Relaxed structures: Pbca HfO2(011) on Cmc21 Zn2PN3(100)

1 cell of HfO2(011) on 2 of Zn2PN3(100), with [100] along [001]; the film is strained by −2.3% and −3.3% in the plane and +2.2% along its normal. The learned potential PET-MAD placed the film on the substrate, for up to three pairs of terminations. DFT then relaxed up to 6 Å on each side of the interface, with the rest of the substrate held and the rest of the film rigid, and the same atoms of each slab alone.

The interface (32 Hf, 48 N, 64 O, 16 P and 32 Zn atoms), relaxed in r2SCAN+rVV10:
192
Lattice="4.9199 0 0 0 10.8756 0 0 0 50.4" pbc="T T F"
N 1.987 1.644 6.874
N 4.447 3.795 6.875
N 1.987 7.082 6.874
N 4.447 9.233 6.875
Zn 0.092 1.952 6.961
Zn 2.554 3.486 6.963
Zn 0.092 7.389 6.961
Zn 2.554 8.924 6.963
N 4.109 0.652 8.243
P 2.394 0.882 8.225
P 4.854 4.558 8.225
N 1.65 4.788 8.245
N 4.109 6.09 8.243
P 2.394 6.32 8.225
P 4.854 9.996 8.225
N 1.65 10.226 8.245
N 1.997 1.648 9.603
N 4.457 3.79 9.602
N 1.997 7.086 9.603
N 4.457 9.228 9.602
Zn 0.005 1.855 9.826
Zn 2.465 3.583 9.825
Zn 0.005 7.293 9.826
Zn 2.465 9.021 9.825
Zn 2.457 0.866 11.375
Zn 4.915 4.571 11.376
Zn 2.457 6.304 11.375
Zn 4.915 10.009 11.376
N 4.45 1.066 11.579
N 1.99 4.371 11.579
N 4.45 6.504 11.579
N 1.99 9.809 11.579
P 4.857 1.851 12.923
N 1.639 2.075 12.923
N 4.099 3.363 12.923
P 2.397 3.587 12.923
P 4.857 7.289 12.923
N 1.639 7.513 12.923
N 4.099 8.8 12.923
P 2.397 9.025 12.923
N 4.45 1.066 14.267
N 1.99 4.371 14.267
N 4.45 6.504 14.267
N 1.99 9.809 14.267
Zn 2.459 0.866 14.457
Zn 4.919 4.572 14.457
Zn 2.459 6.303 14.457
Zn 4.919 10.01 14.457
Zn 4.919 1.853 16.044
Zn 2.459 3.584 16.044
Zn 4.919 7.291 16.044
Zn 2.459 9.022 16.044
N 1.99 1.653 16.234
N 4.45 3.785 16.234
N 1.99 7.09 16.234
N 4.45 9.223 16.234
N 4.099 0.644 17.578
P 2.397 0.868 17.578
P 4.857 4.57 17.578
N 1.639 4.794 17.578
N 4.099 6.082 17.578
P 2.397 6.306 17.578
P 4.857 10.008 17.578
N 1.639 10.232 17.578
N 1.986 1.683 18.9
N 4.442 3.789 18.923
N 1.991 7.074 18.942
N 4.45 9.22 18.929
Zn 4.917 1.864 19.065
Zn 2.451 3.622 19.139
Zn 0 7.287 19.138
Zn 2.462 8.997 19.148
Zn 2.47 0.767 20.543
Zn 4.911 4.615 20.669
N 4.444 1.024 20.784
Zn 2.452 6.354 20.79
Zn 0.002 9.943 20.754
N 1.967 4.419 20.937
N 4.449 6.518 20.928
N 1.995 9.75 20.961
P 4.837 1.841 22.119
N 1.626 2.029 22.061
N 4.106 3.363 22.104
P 2.409 3.533 22.197
P 4.858 7.281 22.299
N 1.629 7.478 22.349
N 4.119 8.785 22.319
P 2.416 8.967 22.35
Zn 2.57 0.66 23.131
N 4.381 1.148 23.479
N 2.021 4.023 23.696
Zn 0.046 4.506 23.701
N 4.41 6.484 23.652
N 2.086 9.81 23.687
Zn 0.159 10.298 23.946
Zn 2.549 5.869 24.287
O 4.4 3.494 25.287
Hf 2.603 2.518 25.406
Hf 4.731 7.573 25.623
O 0.356 9.475 25.675
O 1.181 6.041 25.811
O 3.592 0.867 26.116
O 1.211 1.101 26.054
O 3.588 5.906 26.149
O 2.863 8.247 26.263
Hf 2.29 10.185 26.433
O 1.949 3.645 26.826
Hf 4.905 4.576 26.915
Hf 2.342 6.677 27.611
O 0.396 7.582 27.639
Hf 4.884 1.004 27.744
O 4.3 2.914 27.983
O 1.19 10.169 28.241
O 3.606 10.251 28.155
O 3.653 5.271 28.534
O 1.192 5.186 28.594
O 1.835 1.646 28.717
Hf 2.454 3.523 28.917
O 2.888 7.855 29.151
Hf 4.808 8.81 29.184
Hf 2.432 0.081 29.911
O 4.345 1.007 29.938
Hf 4.828 5.314 30.282
O 0.47 7.216 30.393
O 1.16 3.647 30.585
O 3.6 3.567 30.681
O 1.143 9.526 30.804
O 3.626 9.444 30.914
O 2.942 5.899 31.093
Hf 2.361 7.804 31.227
O 1.885 1.201 31.52
Hf 4.891 2.163 31.542
Hf 2.359 4.326 32.302
O 0.447 5.285 32.323
Hf 4.896 9.56 32.619
O 4.312 0.59 32.751
O 3.631 7.919 32.932
O 1.194 7.835 33.042
O 3.651 2.921 33.164
O 1.168 2.837 33.274
O 1.851 10.168 33.454
Hf 2.434 1.199 33.587
O 2.909 5.473 33.881
Hf 4.823 6.431 33.904
Hf 2.433 8.593 34.663
O 4.346 9.555 34.685
Hf 4.817 2.955 34.978
O 0.485 4.857 35.111
O 1.163 1.313 35.293
O 3.6 1.231 35.403
O 1.143 7.189 35.526
O 3.626 7.107 35.636
O 2.942 3.562 35.815
Hf 2.361 5.468 35.949
O 1.885 9.741 36.242
Hf 4.891 10.703 36.264
Hf 2.359 1.99 37.024
O 0.447 2.949 37.045
Hf 4.896 7.224 37.341
O 4.312 9.129 37.473
O 3.631 5.582 37.654
O 1.194 5.499 37.764
O 3.651 0.585 37.886
O 1.168 0.501 37.996
O 1.834 7.83 38.16
Hf 2.433 9.723 38.321
O 2.939 3.069 38.642
Hf 4.817 4.07 38.636
Hf 2.456 6.262 39.344
O 4.257 7.317 39.406
Hf 4.855 0.591 39.681
O 0.585 2.49 39.778
O 1.139 9.82 39.998
O 3.538 9.912 40.172
O 3.638 4.785 40.288
O 1.134 4.889 40.259
Hf 2.33 3.24 40.74
O 3.234 1.435 41.001
O 1.695 7.297 40.952
Hf 4.798 8.457 41.074
O 0.533 0.575 41.742
Hf 2.346 10.495 41.977
Hf 0.089 4.964 42.074
O 4.065 6.734 42.121
O 1.057 3.149 42.375
O 3.51 3.677 42.539
O 3.569 9.05 42.598
Hf 4.359 1.873 42.739
O 1.111 9.002 42.723
Hf 2.308 7.398 42.827
O 1.325 5.802 43.413
O 2.991 0.718 43.529

The strained slab of Pbca HfO2(011) alone (32 Hf and 64 O atoms), relaxed in r2SCAN+rVV10:
96
Lattice="4.9199 0 0 0 10.8756 0 0 0 32" pbc="T T F"
O 4.259 3.439 6.763
O 1.018 9.232 6.875
Hf 0.021 7.64 7.444
Hf 2.888 2.287 7.537
O 1.214 6.038 7.563
O 3.742 0.488 7.741
O 3.676 5.983 7.686
O 1.277 1.01 7.934
O 3.197 8.307 8.175
Hf 2.246 10.071 8.22
Hf 4.895 4.544 8.31
O 1.794 3.592 8.541
Hf 2.447 6.581 9.207
O 4.001 2.726 9.289
O 0.636 7.743 9.327
Hf 4.914 0.923 9.545
O 1.189 10.146 10.028
O 3.606 10.254 9.995
O 3.705 5.126 10.113
O 1.186 5.221 10.286
O 1.743 1.675 10.511
Hf 2.384 3.573 10.604
O 2.987 7.722 10.877
Hf 4.792 8.77 10.933
Hf 2.426 0.087 11.649
O 4.311 1.083 11.645
Hf 4.81 5.319 11.96
O 0.491 7.207 12.124
O 1.14 3.669 12.289
O 3.593 3.573 12.396
O 1.135 9.532 12.519
O 3.619 9.45 12.63
O 2.934 5.904 12.808
Hf 2.353 7.81 12.942
O 1.877 1.207 13.236
Hf 4.884 2.169 13.258
Hf 2.351 4.332 14.017
O 0.44 5.291 14.039
Hf 4.888 9.566 14.335
O 4.304 0.596 14.466
O 3.623 7.925 14.648
O 1.186 7.841 14.757
O 3.643 2.927 14.88
O 1.161 2.843 14.989
O 1.843 10.174 15.17
Hf 2.426 1.205 15.303
O 2.901 5.479 15.597
Hf 4.815 6.437 15.62
Hf 2.425 8.599 16.378
O 4.338 9.56 16.401
Hf 4.809 2.961 16.694
O 0.477 4.863 16.826
O 1.156 1.319 17.009
O 3.593 1.237 17.118
O 1.135 7.195 17.241
O 3.619 7.113 17.352
O 2.934 3.568 17.53
Hf 2.353 5.474 17.664
O 1.877 9.747 17.958
Hf 4.884 10.709 17.98
Hf 2.351 1.996 18.739
O 0.44 2.955 18.761
Hf 4.888 7.23 19.057
O 4.304 9.135 19.188
O 3.623 5.588 19.37
O 1.186 5.505 19.479
O 3.643 0.591 19.602
O 1.161 0.507 19.711
O 1.826 7.836 19.876
Hf 2.425 9.729 20.037
O 2.932 3.075 20.358
Hf 4.809 4.076 20.352
Hf 2.449 6.268 21.059
O 4.25 7.323 21.122
Hf 4.847 0.597 21.397
O 0.577 2.496 21.494
O 1.131 9.826 21.714
O 3.531 9.918 21.887
O 3.631 4.791 22.004
O 1.126 4.895 21.975
Hf 2.322 3.246 22.456
O 3.226 1.441 22.717
O 1.687 7.303 22.667
Hf 4.79 8.463 22.79
O 0.526 0.581 23.458
Hf 2.339 10.501 23.693
Hf 0.081 4.97 23.79
O 4.057 6.74 23.837
O 1.05 3.155 24.091
O 3.502 3.683 24.255
O 3.561 9.056 24.313
O 1.103 9.008 24.439
Hf 4.351 1.879 24.455
Hf 2.3 7.404 24.542
O 1.317 5.808 25.129
O 2.984 0.724 25.244
